Relaxed structures: P-3m1 SrMg2As2(0001) on F-43m ZnSe(111)A

3 cells of SrMg2As2(0001) on 4 of ZnSe(111)A, with [01-10] along [10-1]; the film is strained by +4.7% and +4.7% in the plane and −2.6% along its normal. The learned potential PET-MAD placed the film on the substrate, for up to three pairs of terminations. DFT then relaxed up to 6 Å on each side of the interface, with the rest of the substrate held and the rest of the film rigid, and the same atoms of each slab alone.

The interface (18 As, 18 Mg, 28 Se, 9 Sr and 28 Zn atoms), relaxed in r2SCAN+rVV10:
101
Lattice="7.9828 0 0 -3.9914 6.9133 0 0 0 56" pbc="T T F"
Zn 5.972 1.14 6.899
Se -1.987 5.759 7.566
Se -0.062 2.266 7.664
Se 4.044 2.282 7.693
Se 2.007 5.814 7.698
Zn 1.977 3.442 8.43
Zn -1.993 3.614 8.614
Zn -3.844 6.835 8.615
Zn -0.131 6.833 8.618
Se 1.993 3.455 10.909
Se -1.996 3.461 11.039
Se -3.987 6.91 11.041
Se -0.004 6.912 11.044
Zn 1.996 1.152 11.813
Zn 5.987 1.152 11.813
Zn 0 4.609 11.813
Zn 3.991 4.609 11.813
Se 1.996 1.152 14.258
Se 5.987 1.152 14.258
Se 0 4.609 14.258
Se 3.991 4.609 14.258
Zn 0 2.304 15.072
Zn 3.991 2.304 15.072
Zn -1.996 5.761 15.072
Zn 1.996 5.761 15.072
Se 0 2.304 17.516
Se 3.991 2.304 17.516
Se -1.996 5.761 17.516
Se 1.996 5.761 17.516
Zn 0 0 18.331
Zn 3.991 0 18.331
Zn -1.996 3.457 18.331
Zn 1.996 3.457 18.331
Se 0 0 20.775
Se 3.991 0 20.775
Se -1.996 3.457 20.775
Se 1.996 3.457 20.775
Zn 1.996 1.152 21.59
Zn 5.987 1.152 21.59
Zn 0 4.609 21.59
Zn 3.991 4.609 21.59
Se 2.016 1.067 24.028
Se 6.038 1.226 24.029
Se -0.009 4.613 24.041
Se 3.889 4.628 24.028
Zn 3.981 2.305 24.723
Zn 0.106 2.319 24.875
Zn -2.052 5.657 24.876
Zn 1.922 5.857 24.877
Se 3.969 2.308 27.238
Se 0.311 2.267 27.3
Se -2.215 5.506 27.3
Se 1.856 6.075 27.3
Zn -1.812 3.147 28.065
Zn 2.14 3.798 28.07
Zn -0.384 6.89 28.071
Mg 7.974 0.008 28.83
Mg 3.96 2.308 29.955
Mg -0.034 4.608 29.971
As 2.741 0.021 30.468
As 6.549 2.396 30.471
As 2.585 4.502 30.475
Sr 5.362 0.012 32.311
Sr 1.268 2.238 32.312
Sr 5.242 4.669 32.313
As 7.948 0.002 34.182
As 3.956 2.307 34.184
As -0.036 4.612 34.171
Mg 2.627 0.004 34.965
Mg 6.618 2.309 34.965
Mg 2.627 4.613 34.965
Mg 7.947 0.004 36.856
Mg 3.956 2.308 36.856
Mg -0.035 4.613 36.856
As 2.626 0.004 37.636
As 6.618 2.308 37.636
As 2.626 4.613 37.636
Sr 5.287 0.004 39.51
Sr 1.296 2.308 39.51
Sr 5.287 4.612 39.51
As 7.948 0.005 41.383
As 3.957 2.309 41.383
As -0.034 4.614 41.383
Mg 2.627 0.004 42.162
Mg 6.618 2.309 42.162
Mg 2.627 4.613 42.162
Mg 7.947 0.004 44.052
Mg 3.956 2.308 44.052
Mg -0.035 4.613 44.052
As 2.626 0.004 44.832
As 6.618 2.308 44.832
As 2.626 4.613 44.832
Sr 5.288 0.007 46.679
Sr 1.296 2.312 46.679
Sr 5.288 4.616 46.679
As 7.942 0.003 48.633
As 3.95 2.308 48.633
As -0.041 4.612 48.633
Mg 2.62 0.004 49.136
Mg 6.611 2.308 49.136
Mg 2.62 4.613 49.136

The strained slab of P-3m1 SrMg2As2(0001) alone (18 As, 18 Mg and 9 Sr atoms), relaxed in r2SCAN+rVV10:
45
Lattice="7.9828 0 0 -3.9914 6.9133 0 0 0 33.6" pbc="T T F"
Mg 7.944 0.012 7.171
Mg 3.951 2.316 7.173
Mg -0.039 4.62 7.173
As 2.621 0.007 7.685
As 6.612 2.312 7.685
As 2.622 4.618 7.685
Sr 5.283 0.006 9.631
Sr 1.29 2.308 9.632
Sr 5.281 4.616 9.631
As 7.942 0.007 11.476
As 3.95 2.312 11.476
As -0.041 4.616 11.476
Mg 2.621 0.008 12.258
Mg 6.613 2.313 12.258
Mg 2.621 4.617 12.258
Mg 7.942 0.007 14.148
Mg 3.95 2.312 14.148
Mg -0.041 4.616 14.148
As 2.621 0.008 14.929
As 6.612 2.312 14.929
As 2.621 4.617 14.929
Sr 5.282 0.007 16.803
Sr 1.29 2.312 16.803
Sr 5.282 4.616 16.803
As 7.943 0.009 18.675
As 3.951 2.313 18.675
As -0.04 4.618 18.675
Mg 2.621 0.008 19.454
Mg 6.613 2.313 19.454
Mg 2.621 4.617 19.454
Mg 7.942 0.007 21.344
Mg 3.95 2.312 21.344
Mg -0.041 4.616 21.344
As 2.621 0.008 22.125
As 6.612 2.312 22.125
As 2.621 4.617 22.125
Sr 5.282 0.011 23.971
Sr 1.291 2.315 23.971
Sr 5.282 4.62 23.971
As 7.936 0.007 25.926
As 3.945 2.312 25.926
As -0.047 4.616 25.926
Mg 2.614 0.008 26.429
Mg 6.605 2.312 26.429
Mg 2.614 4.617 26.429

The interface (18 As, 18 Mg, 28 Se, 9 Sr and 28 Zn atoms), relaxed in r2SCAN+rVV10:
101
Lattice="7.9828 0 0 -3.9914 6.9133 0 0 0 57.6" pbc="T T F"
Se 3.997 2.266 7.104
Se -1.95 5.787 7.111
Se 1.966 5.786 7.106
Zn 4 0.006 8.084
Zn 2.423 3.704 8.133
Zn 5.571 3.703 8.134
Zn 3.998 6.431 8.133
Se 0.004 0.018 10.507
Se 3.994 0.002 10.534
Se 1.983 3.449 10.506
Se -1.98 3.45 10.51
Zn 2.017 1.144 11.33
Zn 5.972 1.144 11.329
Zn 0.002 4.631 11.329
Zn 3.991 4.611 11.339
Se 1.996 1.152 13.776
Se 5.987 1.152 13.776
Se 0 4.609 13.776
Se 3.991 4.609 13.776
Zn 0 2.304 14.591
Zn 3.991 2.304 14.591
Zn -1.996 5.761 14.591
Zn 1.996 5.761 14.591
Se 0 2.304 17.035
Se 3.991 2.304 17.035
Se -1.996 5.761 17.035
Se 1.996 5.761 17.035
Zn 0 0 17.85
Zn 3.991 0 17.85
Zn -1.996 3.457 17.85
Zn 1.996 3.457 17.85
Se 0 0 20.294
Se 3.991 0 20.294
Se -1.996 3.457 20.294
Se 1.996 3.457 20.294
Zn 1.996 1.152 21.109
Zn 5.987 1.152 21.109
Zn 0 4.609 21.109
Zn 3.991 4.609 21.109
Se 1.996 1.152 23.553
Se 5.987 1.152 23.553
Se 0 4.609 23.553
Se 3.991 4.609 23.553
Zn 0.01 2.306 24.368
Zn 3.986 2.304 24.36
Zn -1.984 5.764 24.402
Zn 1.988 5.753 24.388
Se 4.023 2.16 26.788
Se 1.854 5.748 26.825
Se 0.052 2.281 26.859
Se -1.883 5.823 26.878
Zn 5.944 3.477 27.026
Zn 3.94 6.784 27.033
Zn 2.181 3.441 27.593
Zn 4.096 0.084 28.461
Se 1.88 3.961 29.947
Mg 3.952 0.261 31.019
Mg 3.901 5.179 31.247
Mg -0.23 2.777 31.258
As 6.572 0.477 31.942
As -1.51 5.02 31.947
As 2.571 2.655 31.954
Sr 1.155 0.386 33.806
Sr 5.258 2.757 33.801
Sr 1.169 5.109 33.791
As 3.84 0.477 35.638
As -0.123 2.765 35.667
As 3.84 5.055 35.669
Mg 6.512 0.463 36.439
Mg 2.521 2.767 36.439
Mg -1.471 5.071 36.439
Mg 3.85 0.462 38.33
Mg -0.142 2.766 38.33
Mg 3.85 5.071 38.33
As 6.511 0.462 39.11
As 2.52 2.767 39.11
As -1.471 5.071 39.11
Sr 1.19 0.462 40.984
Sr 5.181 2.766 40.984
Sr 1.19 5.071 40.984
As 3.851 0.463 42.857
As -0.141 2.768 42.857
As 3.851 5.072 42.857
Mg 6.512 0.463 43.636
Mg 2.521 2.767 43.636
Mg -1.471 5.071 43.636
Mg 3.85 0.462 45.526
Mg -0.142 2.766 45.526
Mg 3.85 5.071 45.526
As 6.511 0.462 46.306
As 2.52 2.767 46.306
As -1.471 5.071 46.306
Sr 1.19 0.465 48.153
Sr 5.181 2.77 48.153
Sr 1.19 5.074 48.153
As 3.844 0.461 50.107
As -0.147 2.766 50.107
As 3.844 5.07 50.107
Mg 6.505 0.462 50.61
Mg 2.513 2.767 50.61
Mg -1.478 5.071 50.61
